Relaxed structures: V4GaC3

The amount of B in V4GaC3 was varied, by putting it in place of one C atom (site 1 of 2) in cells of 48 and 16 atoms. In each cell the atoms and the lattice relaxed.

V4GaC3 (P63/mmc), relaxed in PBEsol:
{"group": "P6_3/mmc", "cell": {"a": 2.897, "c": 22.33}, "sites": [["C", "2a", 0, 0, 0], ["C", "4f", "1/3", "2/3", 0.6086], ["Ga", "2c", "1/3", "2/3", 0.25], ["V", "4e", 0, 0, 0.1557], ["V", "4f", "1/3", "2/3", 0.0549]]}

V4GaC3 (P63/mmc), relaxed in r2SCAN+D3(BJ):
{"group": "P6_3/mmc", "cell": {"a": 2.903, "c": 22.335}, "sites": [["C", "2a", 0, 0, 0], ["C", "4f", "1/3", "2/3", 0.609], ["Ga", "2c", "1/3", "2/3", 0.25], ["V", "4e", 0, 0, 0.1561], ["V", "4f", "1/3", "2/3", 0.055]]}

V4GaC3 (P63/mmc), relaxed in HSE06:
{"group": "P6_3/mmc", "cell": {"a": 2.891, "c": 22.349}, "sites": [["C", "2a", 0, 0, 0], ["C", "4f", "1/3", "2/3", 0.6085], ["Ga", "2c", "1/3", "2/3", 0.25], ["V", "4e", 0, 0, 0.1552], ["V", "4f", "1/3", "2/3", 0.055]]}

B substituting for C (site 1 of 2) in V4GaC3 (P63/mmc), 5.56% B, relaxed in r2SCAN:
{"group": "P-31m", "cell": {"a": 5.054, "c": 22.482}, "sites": [["B", "1a", 0, 0, 0], ["C", "1b", 0, 0, 0.5], ["C", "2c", "1/3", "2/3", 0], ["C", "2d", "1/3", "2/3", 0.5], ["C", "6k", 0, 0.3326, 0.8907], ["C", "6k", 0, 0.3334, 0.6087], ["Ga", "6k", 0, 0.333, 0.2504], ["V", "2e", 0, 0, 0.1565], ["V", "2e", 0, 0, 0.3446], ["V", "4h", "1/3", "2/3", 0.1568], ["V", "4h", "1/3", "2/3", 0.3446], ["V", "6k", 0, 0.3333, 0.4452], ["V", "6k", 0, 0.3385, 0.0555]]}

B substituting for C (site 1 of 2) in V4GaC3 (P63/mmc), 5.56% B, relaxed in PBEsol:
{"group": "P-31m", "cell": {"a": 5.021, "c": 22.365}, "sites": [["B", "1a", 0, 0, 0], ["C", "1b", 0, 0, 0.5], ["C", "2c", "1/3", "2/3", 0], ["C", "2d", "1/3", "2/3", 0.5], ["C", "6k", 0, 0.3323, 0.8909], ["C", "6k", 0, 0.3334, 0.6084], ["Ga", "6k", 0, 0.3331, 0.2504], ["V", "2e", 0, 0, 0.1566], ["V", "2e", 0, 0, 0.3446], ["V", "4h", "1/3", "2/3", 0.1568], ["V", "4h", "1/3", "2/3", 0.3446], ["V", "6k", 0, 0.3333, 0.4451], ["V", "6k", 0, 0.3391, 0.0557]]}

B substituting for C (site 1 of 2) in V4GaC3 (P63/mmc), 5.56% B, relaxed in r2SCAN+D3(BJ):
{"group": "P-31m", "cell": {"a": 5.03, "c": 22.37}, "sites": [["B", "1a", 0, 0, 0], ["C", "1b", 0, 0, 0.5], ["C", "2c", "1/3", "2/3", 0], ["C", "2d", "1/3", "2/3", 0.5], ["C", "6k", 0, 0.3326, 0.8905], ["C", "6k", 0, 0.3334, 0.6088], ["Ga", "6k", 0, 0.333, 0.2504], ["V", "2e", 0, 0, 0.1569], ["V", "2e", 0, 0, 0.3442], ["V", "4h", "1/3", "2/3", 0.1572], ["V", "4h", "1/3", "2/3", 0.3442], ["V", "6k", 0, 0.3333, 0.4451], ["V", "6k", 0, 0.3385, 0.0556]]}

B substituting for C (site 1 of 2) in V4GaC3 (P63/mmc), 5.56% B, relaxed in HSE06:
{"group": "P-31m", "cell": {"a": 5.011, "c": 22.391}, "sites": [["B", "1a", 0, 0, 0], ["C", "1b", 0, 0, 0.5], ["C", "2c", "1/3", "2/3", 0], ["C", "2d", "1/3", "2/3", 0.5], ["C", "6k", 0, 0.3324, 0.891], ["C", "6k", 0, 0.3333, 0.6083], ["Ga", "6k", 0, 0.3332, 0.2505], ["V", "2e", 0, 0, 0.1561], ["V", "2e", 0, 0, 0.3452], ["V", "4h", "1/3", "2/3", 0.1563], ["V", "4h", "1/3", "2/3", 0.3452], ["V", "6k", 0, 0.3333, 0.4451], ["V", "6k", 0, 0.3386, 0.0555]]}

B substituting for C (site 1 of 2) in V4GaC3 (P63/mmc), 16.7% B, relaxed in r2SCAN:
16
Lattice="2.9236 0 0 -1.4618 2.5319 0 0 0 22.5334" pbc="T T T"
B 0 0 0
V 0 1.688 1.283
C 1.462 0.844 2.498
V 0 0 3.578
Ga 0 1.688 5.665
V 0 0 7.777
C 1.462 0.844 8.826
V 0 1.688 10.035
C 0 0 11.267
V 1.462 0.844 12.499
C 0 1.688 13.707
V 0 0 14.757
Ga 1.462 0.844 16.868
V 0 0 18.956
C 0 1.688 20.036
V 1.462 0.844 21.25

B substituting for C (site 1 of 2) in V4GaC3 (P63/mmc), 16.7% B, relaxed in PBEsol:
16
Lattice="2.9046 0 0 -1.4523 2.5155 0 0 0 22.4189" pbc="T T T"
B 0 0 0
V 0 1.677 1.286
C 1.452 0.838 2.478
V 0 0 3.561
Ga 0 1.677 5.638
V 0 0 7.739
C 1.452 0.838 8.788
V 0 1.677 9.983
C 0 0 11.209
V 1.452 0.838 12.436
C 0 1.677 13.63
V 0 0 14.68
Ga 1.452 0.838 16.781
V 0 0 18.858
C 0 1.677 19.941
V 1.452 0.838 21.133

B substituting for C (site 1 of 2) in V4GaC3 (P63/mmc), 16.7% B, relaxed in r2SCAN+D3(BJ):
16
Lattice="2.9098 0 0 -1.4549 2.5199 0 0 0 22.4202" pbc="T T T"
B 0 0 0
V 0 1.68 1.277
C 1.455 0.84 2.487
V 0 0 3.566
Ga 0 1.68 5.636
V 0 0 7.729
C 1.455 0.84 8.779
V 0 1.68 9.982
C 0 0 11.21
V 1.455 0.84 12.438
C 0 1.68 13.642
V 0 0 14.691
Ga 1.455 0.84 16.784
V 0 0 18.854
C 0 1.68 19.933
V 1.455 0.84 21.143

B substituting for C (site 1 of 2) in V4GaC3 (P63/mmc), 16.7% B, relaxed in HSE06:
16
Lattice="2.8987 0 0 -1.4493 2.5103 0 0 0 22.4505" pbc="T T T"
B 0 0 0
V 0 1.674 1.277
C 1.449 0.837 2.483
V 0 0 3.557
Ga 0 1.674 5.648
V 0 0 7.764
C 1.449 0.837 8.803
V 0 1.674 9.998
C 0 0 11.225
V 1.449 0.837 12.453
C 0 1.674 13.648
V 0 0 14.687
Ga 1.449 0.837 16.802
V 0 0 18.894
C 0 1.674 19.968
V 1.449 0.837 21.173
